Trigonal NaAgTeI6 from first principles

This crystal was built from Li2TeI6 (R-3; itself a constructed crystal) by replacing Li by Ag, then replacing 50% of the Ag by Na in an ordered pattern.

The geometry is from HSE06+D3 (VASP, 450 eV cutoff) under symmetry constraints. Values from r2SCAN+D3(BJ) (our DFT code) and the machine-learned potential PET-OMat-S+D3(BJ) follow a separate relaxation.

Computing times, on virtual CPUs of a shared AMD EPYC server
Method | k-points | One run
HSE06+D3 (VASP) | 2×2×2 | not given
r2SCAN+D3(BJ) (our DFT code) | 4×4×4 | 67 s on 1 CPU
TASK (VASP) | 4×4×4 | not given
r2SCAN+rVV10 (VASP) | 4×4×4 | not given
DSH (our DFT code) | 2×2×2 | 78 s on 1 CPU
PET-OMat-S+D3(BJ) | n/a | under 1 s on 1 CPU
One run is the wall time to compute the 9-atom cell from scratch, at fixed geometry with those k-points, plus any analysis of its bands, orbitals and charges, which differs between methods. One run of DSH (our DFT code) leaves out the run for its permittivity. Semilocal runs correct the energies, forces and stresses of HSE06+D3 (VASP) for a coarse k-mesh, and a single run's time leaves them out.

Spin-orbit coupling is left out of the properties listed below, though the crystal holds I and Te. The formation energy's elemental references include the I2 molecule. HSE06+D3 (VASP): In tests on layered crystals, this functional mostly had a layer's own lattice within 1%, but put the layers 2 to 3% too far apart. The HSE06+D3 k-mesh is coarse, which can put its gap about 0.05 eV off.

The crystal is trigonal (R3). Its primitive cell in POSCAR format:
NaAgTeI6
1.0
3.7893 2.1878 6.927
-3.7893 2.1878 6.927
0 -4.3756 6.927
Na Ag Te I
1 1 1 6
Direct
0.6736 0.6736 0.6736
0.3201 0.3201 0.3201
0.0021 0.0021 0.0021
0.6049 0.915 0.2328
0.3856 0.1078 0.7582
0.915 0.2328 0.6049
0.1078 0.7582 0.3856
0.2328 0.6049 0.915
0.7582 0.3856 0.1078

At 0 K, rVV10 in our DFT code finds no imaginary vibration at the zone centre.

Property | Method and value
Band gap (eV) | HSE06+D3 gives 2.50, r2SCAN+D3(BJ) gives 1.74
Formation energy (eV/atom) | r2SCAN+D3(BJ) gives −0.715, PET-OMat-S+D3(BJ) gives −0.700
Volume per atom (Å³) | HSE06+D3 gives 38.28, r2SCAN+D3(BJ) gives 37.06, PET-OMat-S+D3(BJ) gives 35.83
Bulk modulus (GPa) | HSE06+D3 gives 9, r2SCAN+D3(BJ) gives 14, PET-OMat-S+D3(BJ) gives 15

In HSE06+D3 the valence edge is mainly I p; the conduction edge is mainly Te p and I p.